Relaxed structures from a DFT study of an N vacancy near the interface of Si2N2O on Si(001)

They can include metastable forms and reference structures, such as a clean host or a free molecule. Learned potentials proposed many of the starting structures, and made any amorphous part.

A periodic cell (H8N49O25Si161, charge +1), relaxed in r2SCAN:
243
Lattice="11.5491 0 0 0 11.5491 0 -0.0578 0.2343 28.0609" pbc="T T T"
O 7.299 7.444 0.07
N 11.33 0.228 0.164
N 3.509 3.34 0.352
Si 9.514 3.873 0.712
Si 6.534 11.46 0.662
Si 5.793 7.511 0.77
Si 1.386 0.348 0.877
Si 5.114 3.673 0.923
Si 1.601 7.742 0.937
Si 9.707 0.101 0.96
Si 2.088 4.015 1.144
Si 10.692 7.732 1.144
Si 5.916 9.568 2.002
Si 1.953 9.826 2.025
Si 5.82 1.778 2.096
Si 9.639 5.821 2.078
Si 5.607 5.663 2.198
Si 9.742 9.636 2.176
Si 9.528 2.04 2.256
Si 1.686 2.078 2.415
Si 2.006 5.942 2.399
Si 7.657 5.794 3.448
Si 3.927 9.746 3.376
Si 3.822 1.899 3.484
Si 7.75 9.55 3.491
Si 7.622 1.963 3.584
Si 11.522 5.781 3.592
Si 0.11 9.689 3.562
Si 11.368 2.024 3.732
Si 3.886 5.896 3.734
Si 3.853 3.847 4.888
Si 7.685 3.908 4.893
Si 7.692 7.684 4.901
Si 0.004 7.752 4.924
Si 3.884 7.886 4.919
Si 7.695 11.529 4.861
Si 3.842 11.576 4.881
Si 11.482 3.927 5.04
Si 11.502 11.588 4.973
Si 5.772 11.584 6.244
Si 1.936 3.88 6.268
Si 5.762 3.916 6.258
Si 9.55 3.922 6.332
Si 9.61 7.735 6.289
Si 1.943 7.771 6.276
Si 5.784 7.791 6.302
Si 1.922 11.586 6.27
Si 9.571 11.557 6.301
Si 1.913 1.968 7.633
Si 5.78 1.983 7.604
Si 9.587 1.966 7.642
Si 1.946 5.81 7.612
Si 5.746 5.827 7.637
Si 9.592 5.827 7.685
Si 1.905 9.683 7.656
Si 5.774 9.71 7.665
Si 9.582 9.659 7.679
Si 3.849 2.002 8.975
Si 7.67 1.99 9.009
Si 11.528 1.98 8.986
Si 0.015 5.79 8.98
Si 3.83 5.805 9.012
Si 7.658 5.824 9.029
Si -0.015 9.678 9.018
Si 3.838 9.704 9.019
Si 7.668 9.71 9.056
Si 0.007 7.711 10.322
Si 3.829 7.743 10.331
Si 3.842 0.116 10.363
Si 7.67 0.108 10.41
Si -0.005 3.884 10.39
Si 3.82 3.886 10.405
Si 7.67 3.889 10.409
Si 7.65 7.754 10.362
Si -0.015 11.63 10.364
Si 9.618 7.722 11.641
Si 9.62 0.099 11.735
Si 1.917 0.157 11.721
Si 5.723 7.718 11.71
Si 1.92 7.752 11.693
Si 5.732 0.122 11.772
Si 1.896 3.889 11.808
Si 5.737 3.87 11.785
Si 9.617 3.886 11.764
Si 9.629 9.649 12.954
Si 1.908 9.737 12.954
Si 5.697 9.671 12.988
Si 5.747 5.805 13.114
Si 1.922 5.864 13.112
Si 9.577 5.853 13.062
Si 9.658 1.978 13.184
Si 1.89 1.992 13.26
Si 5.723 2.006 13.256
Si 7.669 9.541 14.21
Si 3.773 9.698 14.341
Si 0.005 9.825 14.285
Si 11.496 5.99 14.393
Si 7.733 1.941 14.534
Si 3.849 5.799 14.51
Si 7.677 5.772 14.473
Si -0.029 2.04 14.696
Si 3.789 1.986 14.708
Si 7.658 11.369 15.597
Si 7.596 7.746 15.737
Si 3.775 7.804 15.721
Si -0.017 7.998 15.674
Si 7.814 3.89 15.916
Si 0.001 4.191 15.856
Si 3.796 11.445 15.912
Si 11.439 11.496 15.947
Si 3.798 4.003 16.089
Si 9.556 8.223 16.908
Si 5.844 10.696 16.9
Si 1.858 7.875 17.093
Si 5.645 8.179 17.067
Si 5.882 3.679 17.234
Si 9.364 11.126 17.171
Si 9.736 4.418 17.328
Si 1.794 4.657 17.337
Si 1.829 11.121 17.265
O 9.288 1.013 18.01
N 1.697 6.313 18.047
N 1.913 9.458 17.991
N 9.095 9.593 18.052
N 6.072 2.204 18.271
H 10.078 3.352 18.293
O 5.304 7.28 18.442
O 1.479 3.541 18.521
Si 9.772 6.583 18.464
N 1.938 0.696 18.601
N 6.27 4.702 18.64
Si 6.149 0.507 18.727
N 8.26 7.157 19.09
Si 1.722 2.233 19.434
Si 5.489 5.998 19.443
Si 8.846 1.476 19.489
Si 6.624 3.273 19.516
Si 8.285 8.854 19.471
N 4.847 11.231 19.614
Si 3.309 0.374 19.718
Si 1.127 6.561 19.703
N 11.023 7.04 19.652
Si 1.656 9.465 19.693
N 7.493 0.494 19.878
H 7.914 6.676 19.915
O 6.8 9.392 19.935
N 3.362 2.084 19.992
N 8.23 3.034 19.97
O 0.072 9.66 20.02
N 4.107 5.179 20.079
N 2.109 7.92 20.36
O 10.12 1.198 20.456
N 2.494 10.664 20.607
Si 4.109 3.441 20.701
Si 10.831 8.409 20.704
N 1.354 5.347 20.841
O 6.284 6.508 20.831
Si 5.499 10.025 20.752
O 5.701 3.128 20.864
N 9.214 8.802 20.938
N 0.806 2.514 20.966
Si 3.006 5.504 21.344
N 4.71 8.607 21.46
Si 7.481 0.36 21.592
Si 10.838 2.097 21.605
Si 8.422 3.289 21.683
O 10.033 3.522 21.802
Si 1.341 3.924 21.815
Si 3.06 8.139 21.834
N 3.06 3.892 21.938
N 6.019 11.147 21.995
H 7.673 4.458 22.121
Si 5.904 7.47 22.106
O -0.042 8.206 22.175
Si 2.39 10.797 22.278
N 8.706 11.003 22.332
N 8.028 1.794 22.496
Si 8.66 9.32 22.468
N 3.031 6.623 22.634
O 3.594 11.732 22.722
N 7.155 8.495 22.752
O 1.061 11.413 22.911
N 2.508 9.271 22.963
Si 5.112 0.323 23.221
N 10.748 1.446 23.232
Si 9.129 0.736 23.407
N 5.168 2.036 23.402
H 6.052 2.526 23.392
N 5.393 6.368 23.446
N 0.814 4.299 23.475
H 6.768 8.84 23.632
Si 11.062 8.131 23.718
O 7.978 6.057 23.845
Si 0.81 1.105 23.911
N 9.694 9.15 23.907
N 2.207 2.142 23.976
N 10.546 6.55 23.991
Si 3.812 6.009 24.109
Si 3.886 2.627 24.316
N 3.504 4.348 24.509
Si 11.359 5.166 24.472
Si 6.553 5.969 24.58
Si 2.218 9.306 24.631
Si 1.902 3.69 24.667
Si 9.216 5.949 24.833
N 5.368 11.349 24.822
N 0.794 8.333 24.877
N 8.508 11.58 24.906
N 9.909 4.381 25.031
H 5.262 10.388 25.121
H 2.087 10.672 25.101
O 6.575 4.486 25.235
Si 9.192 10.052 25.281
O 0.593 0.692 25.467
O 3.529 8.799 25.477
O 6.451 7.15 25.704
N 0.674 5.659 25.932
N 4.128 2.09 25.978
Si 5.41 0.977 26.067
N 6.858 1.959 26.147
O 8.103 9.204 26.157
N 9.802 1.742 26.319
N 1.622 3.299 26.332
O 8.907 6.69 26.258
Si 0.666 7.34 26.275
O 10.409 10.491 26.284
Si 8.257 0.992 26.365
Si 9.787 3.44 26.44
Si 3.532 7.463 26.42
Si 10.983 0.477 26.537
Si 6.886 3.626 26.601
Si 7.683 7.712 26.587
Si 2.932 2.463 27.134
H 10.969 7.717 27.102
Si 0.807 4.486 27.263
N 1.987 7.61 27.329
N 8.387 3.874 27.365
O 5.441 11.651 27.449
O 5.797 4.241 27.587
O 4.608 7.659 27.638
N 10.809 3.983 27.701
O 2.389 1.04 27.765
N 8.143 0.287 27.999

A periodic cell (H8N49O25Si161, charge +2, net moment 1 μB), relaxed in r2SCAN:
243
Lattice="11.5491 0 0 0 11.5491 0 -0.0578 0.2343 28.0609" pbc="T T T"
O 7.222 7.525 0.062
N 11.328 0.227 0.182
N 3.525 3.31 0.376
Si 9.536 3.892 0.709
Si 6.55 11.529 0.687
Si 1.383 0.408 0.886
Si 5.115 3.712 0.935
Si 5.804 7.665 0.909
Si 9.708 0.145 0.976
Si 2.124 4.087 1.115
Si 1.405 7.902 1.066
Si 10.543 7.804 1.234
Si 5.825 1.836 2.135
Si 9.604 5.832 2.107
Si 5.949 9.685 2.11
Si 1.925 9.932 2.11
Si 5.595 5.721 2.214
Si 9.535 2.083 2.276
Si 9.702 9.725 2.264
Si 1.695 2.156 2.407
Si 1.984 6.01 2.397
Si 3.919 9.802 3.423
Si 3.815 1.938 3.499
Si 7.634 5.821 3.477
Si 7.632 2.008 3.612
Si 11.509 5.821 3.604
Si 7.75 9.639 3.595
Si 0.089 9.765 3.626
Si 11.383 2.073 3.74
Si 3.864 5.941 3.741
Si 3.834 0.083 4.918
Si 7.697 0.056 4.933
Si 3.842 3.891 4.899
Si 7.677 3.948 4.926
Si 7.687 7.718 4.929
Si -0.004 7.794 4.943
Si 3.878 7.923 4.94
Si 11.49 0.111 5.02
Si 11.473 3.972 5.058
Si 1.917 0.08 6.299
Si 5.761 0.084 6.281
Si 1.929 3.916 6.281
Si 5.749 3.95 6.274
Si 1.937 7.804 6.291
Si 5.778 7.821 6.319
Si 9.607 7.768 6.309
Si 9.572 0.068 6.352
Si 9.546 3.958 6.354
Si 5.767 2.026 7.632
Si 1.942 5.845 7.627
Si 1.908 2.008 7.654
Si 9.583 2.016 7.681
Si 5.74 5.86 7.653
Si 9.591 5.863 7.705
Si 1.902 9.715 7.669
Si 5.77 9.741 7.678
Si 9.583 9.693 7.695
Si 3.843 2.033 8.994
Si 7.661 2.023 9.028
Si 11.529 2.014 9.005
Si 0.014 5.813 8.991
Si 3.828 5.829 9.024
Si 7.653 5.848 9.039
Si -0.015 9.702 9.027
Si 3.836 9.728 9.026
Si 7.666 9.734 9.063
Si 0.007 7.736 10.327
Si 3.827 7.769 10.337
Si -0.014 0.103 10.363
Si 3.838 0.136 10.365
Si 7.665 0.129 10.412
Si -0.004 3.912 10.4
Si 3.814 3.912 10.416
Si 7.663 3.918 10.421
Si 7.648 7.78 10.367
Si 9.619 7.732 11.642
Si 9.621 0.111 11.724
Si 1.917 0.177 11.717
Si 5.724 7.733 11.714
Si 1.92 7.767 11.695
Si 5.73 0.138 11.771
Si 1.895 3.906 11.813
Si 5.732 3.886 11.79
Si 9.616 3.899 11.762
Si 9.625 9.663 12.943
Si 1.905 9.755 12.94
Si 5.692 9.689 12.987
Si 5.746 5.82 13.11
Si 1.924 5.875 13.108
Si 9.577 5.861 13.056
Si 5.719 2.014 13.248
Si 9.659 1.985 13.165
Si 1.891 2.004 13.254
Si 7.673 9.545 14.205
Si 3.763 9.712 14.336
Si 0.007 9.837 14.273
Si 11.499 5.987 14.385
Si 7.737 1.934 14.51
Si 3.849 5.802 14.504
Si 7.678 5.768 14.46
Si 3.789 1.993 14.702
Si 11.516 2.044 14.677
Si -0.027 7.999 15.643
Si 7.649 11.375 15.589
Si 7.593 7.742 15.715
Si 3.768 7.809 15.697
Si -0.004 4.178 15.836
Si 7.825 3.874 15.88
Si 3.794 11.455 15.907
Si 11.434 11.509 15.923
Si 3.814 4.001 16.077
Si 9.556 8.221 16.882
Si 5.838 10.688 16.893
Si 5.641 8.168 17.036
Si 1.847 7.863 17.065
Si 5.91 3.642 17.208
Si 9.37 11.123 17.161
Si 9.731 4.41 17.305
Si 1.796 4.612 17.314
Si 1.813 11.112 17.258
O 9.297 0.996 18.014
N 1.659 6.283 17.983
N 1.884 9.453 17.956
N 9.105 9.588 18.022
N 6.092 2.183 18.256
H 10.077 3.348 18.272
Si 9.743 6.574 18.436
O 5.301 7.226 18.377
O 1.51 3.457 18.47
N 1.895 0.609 18.646
N 6.375 4.674 18.579
Si 6.143 0.49 18.728
N 8.238 7.162 19.053
Si 5.501 5.922 19.345
Si 1.725 2.176 19.433
Si 8.297 8.852 19.447
Si 8.862 1.443 19.5
Si 6.678 3.255 19.49
Si 1.073 6.541 19.627
N 10.988 7.04 19.62
N 4.84 11.189 19.597
Si 3.289 0.288 19.75
Si 1.619 9.465 19.664
N 4.102 5.027 19.838
N 7.486 0.486 19.88
H 7.876 6.676 19.869
O 6.823 9.4 19.894
N 3.372 1.989 19.97
N 8.274 3.011 19.972
O 0.044 9.657 20.005
N 2.074 7.895 20.236
O 10.133 1.144 20.463
Si 4.134 3.348 20.626
N 1.315 5.274 20.699
Si 10.821 8.398 20.698
Si 5.524 10.009 20.723
N 2.487 10.587 20.671
O 5.732 3.107 20.826
O 6.239 6.419 20.759
N 9.21 8.796 20.917
N 0.819 2.472 20.959
Si 2.996 5.396 21.057
N 4.751 8.572 21.339
Si 7.479 0.349 21.597
Si 10.867 2.033 21.612
Si 3.111 8.076 21.625
Si 8.459 3.265 21.69
O 10.073 3.464 21.822
Si 1.33 3.917 21.782
N 3.057 3.862 21.813
Si 5.912 7.413 22.026
N 6.017 11.125 21.986
H 7.725 4.447 22.119
O 11.493 8.189 22.17
N 3.155 6.519 22.271
N 8.695 10.979 22.328
Si 2.41 10.623 22.375
N 8.049 1.774 22.5
Si 8.648 9.297 22.452
N 7.16 8.433 22.695
O 3.599 11.562 22.846
N 2.567 9.04 22.911
O 1.121 11.221 23.099
Si 5.126 0.27 23.244
N 10.801 1.356 23.224
N 5.135 1.994 23.349
H 6.025 2.477 23.322
Si 9.147 0.701 23.405
N 5.417 6.334 23.372
N 0.833 4.365 23.453
H 6.826 8.64 23.636
Si 11.037 8.132 23.721
Si 3.785 5.968 23.766
N 2.199 2.138 23.948
O 7.947 6.05 23.883
N 9.666 9.144 23.902
Si 0.851 1.017 23.95
N 10.505 6.554 23.99
Si 3.892 2.626 24.287
N 3.513 4.374 24.409
Si 11.369 5.208 24.49
Si 2.419 8.57 24.529
Si 1.911 3.703 24.621
Si 6.504 5.958 24.586
O 3.194 7.118 24.827
Si 9.194 5.943 24.86
N 0.749 8.329 24.887
N 5.45 11.362 24.853
N 8.515 11.581 24.908
N 9.933 4.388 25.05
O 6.542 4.478 25.247
H 5.556 10.405 25.155
Si 9.168 10.042 25.281
H 3.028 9.558 25.432
O 0.657 0.606 25.513
O 6.356 7.136 25.718
N 4.14 2.109 25.953
N 0.646 5.728 25.976
Si 5.435 1.005 26.081
N 6.885 1.976 26.149
O 8.036 9.198 26.108
N 9.842 1.732 26.305
N 1.654 3.352 26.3
O 8.834 6.687 26.277
Si 0.596 7.413 26.343
O 10.371 10.473 26.309
Si 8.282 1.005 26.361
Si 9.825 3.43 26.449
Si 11 0.441 26.548
Si 6.908 3.637 26.609
Si 7.602 7.716 26.577
Si 2.944 2.486 27.122
H 10.866 7.783 27.112
Si 0.827 4.525 27.251
N 8.419 3.871 27.363
Si 3.356 6.874 27.485
N 1.823 7.793 27.479
O 5.446 11.711 27.485
O 5.84 4.242 27.622
N 10.845 3.971 27.719
O 2.373 1.074 27.754
N 8.154 0.325 28.013
O 4.439 8.044 27.963

A periodic cell (H8N49O25Si161, charge +3), relaxed in r2SCAN:
243
Lattice="11.5491 0 0 0 11.5491 0 -0.0578 0.2343 28.0609" pbc="T T T"
O 7.23 7.525 0.066
N 11.329 0.229 0.182
N 3.524 3.312 0.379
Si 9.534 3.892 0.707
Si 6.553 11.531 0.682
Si 1.383 0.41 0.882
Si 5.114 3.713 0.934
Si 5.81 7.667 0.905
Si 9.71 0.143 0.974
Si 2.124 4.089 1.116
Si 1.423 7.901 1.073
Si 10.564 7.799 1.181
Si 5.825 1.837 2.142
Si 9.618 5.835 2.097
Si 5.953 9.687 2.112
Si 1.933 9.936 2.114
Si 5.604 5.723 2.216
Si 9.715 9.715 2.244
Si 9.537 2.084 2.277
Si 1.7 2.157 2.411
Si 1.99 6.009 2.405
Si 3.926 9.803 3.424
Si 3.817 1.935 3.502
Si 7.646 5.822 3.469
Si 7.636 2.005 3.612
Si 11.512 5.817 3.603
Si 7.763 9.634 3.583
Si 0.091 9.763 3.619
Si 11.386 2.07 3.74
Si 3.873 5.938 3.742
Si 7.705 0.049 4.93
Si 3.842 0.08 4.924
Si 3.846 3.889 4.906
Si 7.682 3.95 4.926
Si 7.695 7.716 4.926
Si 0 7.792 4.941
Si 3.882 7.922 4.942
Si 11.495 0.107 5.02
Si 11.479 3.972 5.062
Si 1.922 0.076 6.299
Si 5.77 0.081 6.281
Si 1.933 3.911 6.286
Si 5.758 3.947 6.275
Si 1.94 7.802 6.289
Si 5.785 7.82 6.315
Si 9.612 7.767 6.306
Si 9.578 0.065 6.352
Si 9.551 3.953 6.354
Si 5.773 2.022 7.634
Si 1.944 5.846 7.629
Si 1.914 2.003 7.658
Si 9.587 2.013 7.683
Si 5.744 5.86 7.652
Si 9.595 5.864 7.703
Si 1.907 9.711 7.669
Si 5.775 9.737 7.678
Si 9.587 9.692 7.695
Si -0.016 2.01 9.005
Si 3.85 2.028 8.995
Si 7.667 2.02 9.031
Si 0.015 5.809 8.99
Si 3.833 5.826 9.023
Si 7.657 5.843 9.037
Si -0.011 9.7 9.025
Si 3.841 9.726 9.023
Si 7.671 9.731 9.062
Si 0.008 7.735 10.324
Si 3.83 7.768 10.335
Si -0.011 0.1 10.362
Si 3.841 0.129 10.364
Si 7.667 0.124 10.413
Si -0.003 3.909 10.397
Si 3.815 3.909 10.414
Si 7.665 3.917 10.421
Si 7.652 7.778 10.366
Si 9.622 7.726 11.642
Si 9.625 0.107 11.724
Si 1.921 0.176 11.714
Si 5.729 7.728 11.714
Si 1.922 7.764 11.691
Si 5.734 0.134 11.772
Si 1.896 3.904 11.809
Si 5.733 3.883 11.79
Si 9.62 3.896 11.76
Si 9.624 9.659 12.941
Si 1.904 9.753 12.933
Si 5.693 9.685 12.988
Si 5.747 5.818 13.109
Si 1.923 5.873 13.102
Si 9.576 5.856 13.055
Si 1.891 2.003 13.248
Si 5.717 2.009 13.245
Si 9.657 1.983 13.162
Si 7.677 9.538 14.211
Si 3.759 9.709 14.335
Si 0.011 9.837 14.273
Si 11.502 5.984 14.384
Si 7.737 1.932 14.511
Si 3.846 5.801 14.502
Si 7.679 5.762 14.461
Si -0.031 2.045 14.676
Si 3.787 1.994 14.702
Si 11.514 7.997 15.64
Si 7.641 11.374 15.586
Si 7.587 7.734 15.719
Si 3.764 7.806 15.693
Si -0.007 4.177 15.835
Si 7.823 3.871 15.881
Si 3.791 11.454 15.902
Si 11.43 11.512 15.917
Si 3.811 4.001 16.074
Si 9.554 8.22 16.885
Si 5.832 10.687 16.896
Si 5.634 8.165 17.039
Si 1.843 7.862 17.07
Si 5.905 3.641 17.213
Si 9.367 11.122 17.165
Si 9.729 4.408 17.309
Si 1.794 4.614 17.32
Si 1.807 11.111 17.263
O 9.291 0.995 18.01
N 1.655 6.286 17.983
N 1.876 9.453 17.954
N 9.099 9.586 18.017
N 6.088 2.183 18.255
H 10.084 3.346 18.272
Si 9.74 6.573 18.444
O 5.295 7.224 18.376
O 1.509 3.457 18.468
N 1.891 0.609 18.645
N 6.371 4.675 18.578
Si 6.139 0.492 18.732
N 8.233 7.162 19.051
Si 5.497 5.922 19.348
Si 1.722 2.177 19.437
Si 8.86 1.444 19.501
Si 6.676 3.255 19.492
Si 8.291 8.85 19.451
Si 1.07 6.542 19.633
N 10.984 7.04 19.622
N 4.836 11.187 19.594
Si 1.613 9.466 19.668
Si 3.286 0.288 19.753
N 4.099 5.026 19.838
N 7.484 0.486 19.878
H 7.867 6.676 19.865
O 6.816 9.4 19.888
N 3.369 1.989 19.969
N 8.273 3.013 19.968
O 0.037 9.656 20
N 2.07 7.896 20.237
O 10.133 1.145 20.458
Si 4.132 3.346 20.628
N 1.313 5.273 20.7
Si 10.817 8.399 20.701
Si 5.52 10.008 20.726
N 2.483 10.588 20.672
O 5.73 3.106 20.825
O 6.236 6.421 20.76
N 9.204 8.795 20.917
N 0.818 2.473 20.959
Si 2.995 5.395 21.06
N 4.746 8.574 21.34
Si 7.476 0.35 21.597
Si 10.865 2.034 21.61
Si 3.107 8.076 21.629
Si 8.459 3.268 21.688
O 10.073 3.466 21.818
Si 1.328 3.917 21.785
N 3.054 3.861 21.814
Si 5.908 7.416 22.029
N 6.014 11.127 21.984
H 7.723 4.451 22.115
O 11.491 8.197 22.172
N 3.152 6.519 22.273
N 8.694 10.981 22.327
Si 2.405 10.624 22.378
N 8.048 1.777 22.496
Si 8.643 9.3 22.454
N 7.153 8.441 22.693
O 3.598 11.561 22.845
N 2.558 9.039 22.915
O 1.117 11.222 23.099
Si 5.124 0.27 23.245
N 10.8 1.358 23.223
N 5.135 1.994 23.348
H 6.025 2.477 23.321
Si 9.146 0.703 23.403
N 5.413 6.341 23.377
N 0.832 4.369 23.456
H 6.808 8.666 23.626
Si 11.031 8.134 23.723
Si 3.781 5.971 23.769
Si 0.849 1.019 23.95
N 2.199 2.139 23.947
O 7.943 6.055 23.883
N 9.661 9.145 23.904
N 10.503 6.554 23.985
Si 3.893 2.629 24.285
N 3.512 4.376 24.409
Si 11.365 5.211 24.491
Si 2.411 8.575 24.535
Si 1.912 3.702 24.619
Si 6.502 5.962 24.588
O 3.184 7.119 24.833
Si 9.192 5.947 24.857
N 0.737 8.335 24.9
N 5.448 11.362 24.854
N 8.514 11.584 24.906
N 9.931 4.391 25.051
O 6.54 4.48 25.247
H 5.547 10.405 25.16
Si 9.164 10.045 25.282
H 3.019 9.562 25.437
O 0.657 0.61 25.514
O 6.358 7.135 25.726
N 4.139 2.113 25.953
N 0.63 5.737 25.987
Si 5.434 1.008 26.08
N 6.884 1.978 26.149
O 8.032 9.205 26.112
N 9.841 1.733 26.306
N 1.654 3.361 26.3
O 8.843 6.698 26.274
O 10.368 10.475 26.311
Si 8.281 1.008 26.357
Si 9.824 3.432 26.448
Si 0.599 7.416 26.354
Si 10.999 0.443 26.545
Si 6.908 3.639 26.607
Si 7.605 7.72 26.577
Si 2.944 2.491 27.118
H 10.87 7.794 27.182
Si 0.823 4.526 27.254
N 8.418 3.874 27.363
Si 3.366 6.876 27.465
N 1.831 7.793 27.483
O 5.444 11.718 27.488
O 5.84 4.239 27.624
N 10.845 3.966 27.722
O 2.373 1.081 27.754
N 8.155 0.329 28.014
O 4.447 8.042 27.959

A periodic cell (H8N49O25Si161, charge +3), relaxed in r2SCAN:
243
Lattice="11.5491 0 0 0 11.5491 0 -0.0578 0.2343 28.0609" pbc="T T T"
N 11.337 0.22 0.176
O 7.378 7.542 0.154
N 3.499 3.309 0.377
Si 9.48 3.925 0.709
Si 6.55 11.5 0.665
Si 1.393 0.291 0.894
Si 5.093 3.697 0.934
Si 1.372 7.657 0.873
Si 9.713 0.097 0.987
Si 5.973 7.708 0.998
Si 10.474 7.786 0.958
Si 2.071 3.981 1.154
Si 1.93 9.744 2.005
Si 5.819 1.815 2.123
Si 9.623 5.867 2.087
Si 9.541 2.07 2.248
Si 5.593 5.719 2.2
Si 6.009 9.713 2.185
Si 9.788 9.663 2.244
Si 1.681 2.043 2.428
Si 1.933 5.931 2.379
Si 3.909 9.752 3.39
Si 3.817 1.907 3.497
Si 7.653 5.823 3.46
Si 7.642 1.993 3.592
Si 11.473 5.772 3.603
Si 7.844 9.639 3.61
Si 0.124 9.718 3.602
Si 11.367 2.031 3.748
Si 3.839 5.931 3.704
Si 3.837 0.041 4.902
Si 7.731 0.05 4.939
Si 3.839 3.878 4.883
Si 7.678 3.942 4.908
Si 7.697 7.709 4.931
Si -0.004 7.755 4.93
Si 3.874 7.897 4.933
Si 11.535 0.058 5.009
Si 11.488 3.942 5.059
Si 1.938 0.071 6.307
Si 5.774 0.059 6.262
Si 1.937 3.894 6.285
Si 5.753 3.935 6.258
Si 9.552 3.935 6.343
Si 1.933 7.785 6.285
Si 5.78 7.804 6.307
Si 9.617 7.751 6.309
Si 9.609 11.597 6.349
Si 5.767 2.006 7.619
Si 1.945 5.831 7.627
Si 5.742 5.844 7.645
Si 1.928 1.994 7.665
Si 9.599 1.998 7.679
Si 9.597 5.843 7.698
Si 1.906 9.698 7.667
Si 5.772 9.724 7.672
Si 9.588 9.678 7.695
Si -0.009 2.008 9.009
Si 3.858 2.023 9.002
Si 7.667 2.007 9.017
Si 0.016 5.801 8.99
Si 3.834 5.818 9.023
Si 7.657 5.831 9.03
Si -0.012 9.696 9.029
Si 3.84 9.719 9.024
Si 7.668 9.723 9.058
Si 0.007 7.729 10.324
Si 3.83 7.762 10.336
Si -0.014 0.098 10.369
Si 3.839 0.123 10.37
Si 7.663 0.118 10.41
Si -0.002 3.906 10.404
Si 3.819 3.905 10.421
Si 7.663 3.905 10.415
Si 7.649 7.768 10.358
Si 9.616 7.727 11.638
Si 9.617 0.111 11.731
Si 1.918 0.174 11.725
Si 5.73 7.724 11.713
Si 1.919 7.764 11.692
Si 5.733 0.133 11.778
Si 1.896 3.907 11.816
Si 5.737 3.885 11.795
Si 9.614 3.897 11.762
Si 1.902 9.749 12.943
Si 9.617 9.658 12.942
Si 5.697 9.681 12.988
Si 5.746 5.819 13.116
Si 1.92 5.878 13.11
Si 9.565 5.861 13.055
Si 9.646 1.992 13.173
Si 1.887 2.007 13.257
Si 5.716 2.012 13.253
Si 7.674 9.539 14.222
Si 3.765 9.704 14.338
Si -0.001 9.838 14.278
Si 11.488 5.997 14.384
Si 7.728 1.947 14.534
Si 3.844 5.813 14.512
Si 7.675 5.775 14.476
Si 3.784 2.004 14.71
Si 11.51 2.056 14.685
Si 7.638 11.378 15.592
Si 7.575 7.743 15.743
Si 3.767 7.814 15.718
Si 11.495 8.003 15.653
Si -0.019 4.198 15.839
Si 7.808 3.893 15.91
Si 3.793 11.457 15.893
Si 11.414 11.517 15.918
Si 3.801 4.017 16.085
Si 9.539 8.227 16.915
Si 5.83 10.702 16.906
Si 1.831 7.882 17.074
Si 5.629 8.181 17.084
Si 5.886 3.689 17.248
Si 1.804 11.129 17.241
Si 9.353 11.127 17.186
Si 9.725 4.423 17.328
Si 1.782 4.66 17.321
O 9.276 1.014 18.01
N 1.665 6.322 18.008
N 1.86 9.471 17.952
N 9.081 9.594 18.052
N 6.081 2.213 18.267
H 10.08 3.356 18.287
O 1.47 3.523 18.476
Si 9.738 6.582 18.475
O 5.308 7.281 18.454
N 1.923 0.689 18.57
N 6.312 4.713 18.638
Si 6.147 0.518 18.734
N 8.23 7.159 19.103
Si 1.711 2.224 19.406
Si 5.492 5.987 19.446
Si 8.843 1.47 19.5
Si 6.641 3.279 19.519
Si 8.277 8.854 19.493
N 10.996 7.048 19.639
N 4.839 11.229 19.595
Si 3.3 0.367 19.69
Si 1.092 6.562 19.669
Si 1.609 9.483 19.663
N 7.487 0.493 19.881
H 7.9 6.682 19.939
O 6.802 9.409 19.933
N 3.356 2.071 19.951
N 8.241 3.031 19.979
N 4.094 5.13 19.979
O 0.035 9.665 20.022
N 2.077 7.936 20.295
O 10.114 1.169 20.458
N 2.469 10.667 20.577
Si 4.111 3.415 20.671
Si 10.821 8.402 20.721
Si 5.498 10.038 20.745
N 1.327 5.305 20.75
N 0.801 2.483 20.929
O 5.703 3.126 20.852
O 6.223 6.477 20.883
N 9.204 8.786 20.956
Si 2.981 5.472 21.213
N 4.709 8.619 21.414
Si 7.478 0.352 21.602
Si 10.84 2.072 21.6
Si 8.426 3.278 21.699
Si 3.058 8.155 21.738
O 10.039 3.501 21.799
Si 1.331 3.898 21.773
N 3.053 3.895 21.892
N 6.001 11.165 21.988
H 7.694 4.457 22.147
Si 5.859 7.483 22.142
O -0.037 8.177 22.181
Si 2.395 10.819 22.25
N 8.692 10.983 22.35
N 8.025 1.781 22.502
N 3.026 6.614 22.453
Si 8.663 9.301 22.494
O 3.578 0.239 22.673
N 7.137 8.495 22.77
N 2.58 9.285 22.924
O 1.072 11.395 22.928
Si 5.093 0.379 23.195
N 10.744 1.426 23.228
Si 9.125 0.723 23.415
N 5.107 2.089 23.392
N 0.768 4.258 23.394
H 5.989 2.579 23.473
N 5.269 6.476 23.565
Si 11.084 8.073 23.741
H 6.776 8.822 23.667
Si 0.797 1.1 23.919
O 7.858 6.111 23.935
N 9.734 9.138 23.927
N 2.146 2.18 23.997
Si 3.62 6.011 23.979
N 10.485 6.516 23.968
Si 3.808 2.646 24.324
Si 11.258 5.083 24.355
N 3.429 4.376 24.525
Si 2.215 9.315 24.559
Si 1.803 3.751 24.747
Si 6.432 5.986 24.68
Si 9.155 5.961 24.849
N 0.93 8.172 24.806
N 5.363 11.384 24.789
N 8.508 11.573 24.919
N 9.831 4.368 25.011
H 5.519 10.417 25.031
H 1.985 10.635 25.097
O 6.486 4.463 25.238
Si 9.181 10.035 25.292
O 0.574 0.637 25.463
O 3.588 8.929 25.511
Si 1.718 6.857 25.621
N 0.813 5.408 25.742
O 6.351 7.076 25.909
N 4.115 2.08 25.979
Si 5.408 0.978 26.063
O 8.021 9.181 26.08
N 6.854 1.956 26.158
N 9.803 1.745 26.337
O 8.876 6.686 26.279
O 10.372 10.479 26.322
Si 8.258 0.992 26.374
N 1.599 3.161 26.396
Si 9.745 3.442 26.439
Si 10.972 0.463 26.55
Si 6.852 3.623 26.603
Si 7.663 7.711 26.64
Si 3.566 8.171 26.901
Si 2.936 2.391 27.168
Si 0.8 4.393 27.266
N 2.101 7.496 27.283
N 8.353 3.883 27.365
O 5.461 11.636 27.447
O 5.774 4.243 27.6
H 10.022 8.175 27.61
N 10.766 4.051 27.671
O 2.45 0.953 27.818
O 4.749 8.296 27.895
N 8.149 0.294 28.016
